Relaxed structures: Ti2CO2

Biaxial strain was applied to Ti2CO2 in the (110) plane. Positive strain is tensile. Indices refer to the conventional cell of the ordered crystal (I-4m2). The atoms and the rest of the lattice relaxed, so that the only stress is the imposed one.

Ti2CO2 (I-4m2), -2.4% biaxial strain in the (110) plane, relaxed in PBE+D3(BJ) (VASP):
{"group": "F222", "cell": {"a": 4.519, "b": 4.721, "c": 11.428}, "sites": [["C", "4b", 0, 0, 0.5], ["O", "8g", 0, 0, 0.1799], ["Ti", "8h", 0.25, 0.25, 0.6062]]}

Ti2CO2 (I-4m2), -1.2% biaxial strain in the (110) plane, relaxed in PBE+D3(BJ) (VASP):
{"group": "F222", "cell": {"a": 4.575, "b": 4.676, "c": 11.568}, "sites": [["C", "4b", 0, 0, 0.5], ["O", "8g", 0, 0, 0.1778], ["Ti", "8h", 0.25, 0.25, 0.6051]]}

Ti2CO2 (I-4m2), +1.2% biaxial strain in the (110) plane, relaxed in PBE+D3(BJ) (VASP):
{"group": "F222", "cell": {"a": 4.584, "b": 4.686, "c": 11.849}, "sites": [["C", "4b", 0, 0, 0.5], ["O", "8g", 0, 0, 0.1737], ["Ti", "8h", 0.25, 0.25, 0.1028]]}

Ti2CO2 (I-4m2), +2.4% biaxial strain in the (110) plane, relaxed in PBE+D3(BJ) (VASP):
{"group": "F222", "cell": {"a": 4.536, "b": 4.742, "c": 11.99}, "sites": [["C", "4b", 0, 0, 0.5], ["O", "8g", 0, 0, 0.1717], ["Ti", "8h", 0.25, 0.25, 0.1017]]}

Ti2CO2 (I-4m2), +2.4% biaxial strain in the (110) plane, other dimensions held, relaxed in PBE+D3(BJ) (VASP):
{"group": "F222", "cell": {"a": 4.631, "b": 4.742, "c": 11.99}, "sites": [["C", "4b", 0, 0, 0.5], ["O", "8g", 0, 0, 0.1692], ["Ti", "8h", 0.25, 0.25, 0.1008]]}
